Relaxed structures: P-3m1 Co2AlSi2(01-11) on Fm-3m PbS(100)

3 cells of Co2AlSi2(01-11) on 4 of PbS(100), with [1-101] along [011]; the film is strained by +4.6% and +2.0% in the plane and −2.5% along its normal. The learned potential PET-MAD placed the film on the substrate, for up to three pairs of terminations. DFT then relaxed up to 6 Å on each side of the interface, with the rest of the substrate held and the rest of the film rigid, and the same atoms of each slab alone.

The interface (15 Al, 30 Co, 32 Pb, 32 S and 30 Si atoms), relaxed in r2SCAN+rVV10:
139
Lattice="8.4066 0 0 0 8.4066 0 0 0 48" pbc="T T F"
Pb 2.106 2.104 6.607
Pb 6.309 2.104 6.607
Pb 2.106 6.307 6.607
Pb 6.309 6.307 6.607
S 0.006 0.008 6.653
S 4.209 0.008 6.653
S 0.006 4.211 6.653
S 4.209 4.211 6.653
S 2.107 2.099 9.384
S 6.31 2.099 9.384
Pb 0.003 4.201 9.428
Pb 4.206 4.201 9.428
S 2.107 6.302 9.384
S 6.31 6.302 9.384
Pb 0.003 8.404 9.428
Pb 4.206 8.404 9.428
S 0 0 12.537
S 4.203 0 12.537
Pb 2.102 2.102 12.537
Pb 6.305 2.102 12.537
S 0 4.203 12.537
S 4.203 4.203 12.537
Pb 2.102 6.305 12.537
Pb 6.305 6.305 12.537
Pb 0 0 15.509
Pb 4.203 0 15.509
S 2.102 2.102 15.509
S 6.305 2.102 15.509
Pb 0 4.203 15.509
Pb 4.203 4.203 15.509
S 2.102 6.305 15.509
S 6.305 6.305 15.509
S 0 0 18.481
S 4.203 0 18.481
Pb 2.102 2.102 18.481
Pb 6.305 2.102 18.481
S 0 4.203 18.481
S 4.203 4.203 18.481
Pb 2.102 6.305 18.481
Pb 6.305 6.305 18.481
Pb 0 0 21.453
Pb 4.203 0 21.453
S 2.102 2.102 21.453
S 6.305 2.102 21.453
Pb 0 4.203 21.453
Pb 4.203 4.203 21.453
S 2.102 6.305 21.453
S 6.305 6.305 21.453
S 0.07 0.026 24.29
Pb 1.984 2.097 24.318
S 0.097 4.188 24.313
S 4.275 4.252 24.288
Pb 2.057 6.307 24.298
Pb 6.24 6.34 24.321
S 4.273 8.362 24.283
Pb 6.272 2.056 24.371
S 5.984 1.877 27.22
Pb 3.896 3.98 27.264
Pb 8.024 8.223 27.642
Pb 3.71 0.379 27.911
S 1.304 2.319 27.886
Pb 7.494 4.142 27.92
S 5.501 6.529 27.872
S 1.806 6.021 28.482
Si 5.854 7.595 29.845
Si 0.235 1.975 29.852
Co 2.52 2.54 29.906
Si 3.032 4.794 29.886
Co 5.286 5.308 29.889
Al 4.899 2.934 30.14
Co 8.011 8.225 30.338
Al 1.963 0.214 30.465
Al 7.615 5.87 30.466
Co 4.331 0.627 30.705
Co 7.206 3.505 30.711
Co 1.542 6.291 30.756
Si 6.592 1.242 31.093
Si 1.167 3.831 31.212
Si 4 6.664 31.207
Si 3.089 2.016 32.14
Si 5.816 4.745 32.137
Si 0.39 7.445 32.382
Co 5.432 2.401 32.576
Co 8.296 5.152 32.606
Co 2.683 7.943 32.606
Al 4.976 0.069 32.975
Al 7.763 2.859 32.978
Al 2.217 5.617 32.971
Co 7.331 0.504 33.293
Co 1.706 3.313 33.415
Co 4.522 6.127 33.412
Si 1.346 0.958 33.799
Si 4.084 3.75 33.793
Si 6.877 6.489 33.799
Si 6 1.829 34.827
Si 0.396 4.631 34.827
Si 3.198 7.434 34.827
Co 8.38 2.259 35.209
Co 2.776 5.061 35.209
Co 5.578 7.863 35.209
Al 2.295 2.739 35.626
Al 5.097 5.541 35.626
Al 7.9 8.343 35.626
Co 1.817 0.417 36.044
Co 4.619 3.219 36.044
Co 7.421 6.022 36.044
Si 4.195 0.844 36.423
Si 6.997 3.646 36.423
Si 1.393 6.448 36.423
Si 0.501 1.734 37.468
Si 3.303 4.536 37.468
Si 6.105 7.339 37.468
Co 2.879 2.157 37.824
Co 5.681 4.959 37.824
Co 0.076 7.761 37.824
Al 5.211 2.628 38.265
Al 8.013 5.43 38.265
Al 2.409 8.232 38.265
Co 4.729 0.31 38.65
Co 7.531 3.112 38.65
Co 1.927 5.914 38.65
Si 7.099 0.741 39.041
Si 1.495 3.543 39.041
Si 4.297 6.346 39.041
Si 3.476 1.562 40.118
Si 6.278 4.365 40.118
Si 0.673 7.167 40.118
Co 5.798 2.044 40.46
Co 0.193 4.846 40.46
Co 2.995 7.648 40.46
Co 7.69 0.153 41.148
Al 8.093 2.551 41.055
Co 2.085 2.955 41.148
Al 2.488 5.353 41.055
Co 4.888 5.757 41.148
Al 5.29 8.155 41.055
Si 1.514 0.723 41.413
Si 4.316 3.525 41.413
Si 7.119 6.328 41.413

The strained slab of P-3m1 Co2AlSi2(01-11) alone (15 Al, 30 Co and 30 Si atoms), relaxed in r2SCAN+rVV10:
75
Lattice="8.4066 0 0 0 8.4066 0 0 0 25.6" pbc="T T F"
Si 0.312 1.93 7.015
Si 3.115 4.732 7.015
Si 5.917 7.534 7.015
Al 2.174 0.068 7.277
Co 2.564 2.481 7.261
Al 4.976 2.87 7.277
Co 5.366 5.283 7.261
Al 7.779 5.672 7.277
Co 8.168 8.085 7.261
Co 4.433 0.612 7.947
Co 7.235 3.414 7.947
Co 1.631 6.216 7.947
Si 6.769 1.077 8.298
Si 1.165 3.88 8.298
Si 3.967 6.682 8.298
Si 3.133 1.912 9.381
Si 5.935 4.714 9.381
Si 0.33 7.516 9.381
Co 5.499 2.347 9.745
Co 8.302 5.149 9.745
Co 2.697 7.951 9.745
Al 5.022 0.022 10.142
Al 7.824 2.824 10.142
Al 2.22 5.626 10.142
Co 7.354 0.494 10.582
Co 1.749 3.296 10.582
Co 4.551 6.098 10.582
Si 1.327 0.916 10.951
Si 4.13 3.718 10.951
Si 6.932 6.52 10.951
Si 6.019 1.823 11.996
Si 0.414 4.625 11.996
Si 3.216 7.427 11.996
Co 8.398 2.252 12.377
Co 2.794 5.054 12.377
Co 5.596 7.857 12.377
Al 2.314 2.732 12.795
Al 5.116 5.534 12.795
Al 7.918 8.337 12.795
Co 1.835 0.41 13.212
Co 4.637 3.213 13.212
Co 7.439 6.015 13.212
Si 4.213 0.837 13.591
Si 7.016 3.639 13.591
Si 1.411 6.441 13.591
Si 0.519 1.727 14.637
Si 3.321 4.53 14.637
Si 6.124 7.332 14.637
Co 2.897 2.15 14.992
Co 5.699 4.952 14.992
Co 0.095 7.755 14.992
Al 5.229 2.621 15.433
Al 8.031 5.423 15.433
Al 2.427 8.225 15.433
Co 4.747 0.303 15.819
Co 7.549 3.105 15.819
Co 1.945 5.907 15.819
Si 7.117 0.735 16.21
Si 1.513 3.537 16.21
Si 4.315 6.339 16.21
Si 3.494 1.556 17.287
Si 6.296 4.358 17.287
Si 0.692 7.16 17.287
Co 5.816 2.037 17.628
Co 0.212 4.839 17.628
Co 3.014 7.641 17.628
Al 8.111 2.544 18.224
Al 2.506 5.346 18.224
Al 5.309 8.148 18.224
Co 7.708 0.146 18.316
Co 2.104 2.948 18.316
Co 4.906 5.75 18.316
Si 1.532 0.716 18.581
Si 4.335 3.519 18.581
Si 7.137 6.321 18.581
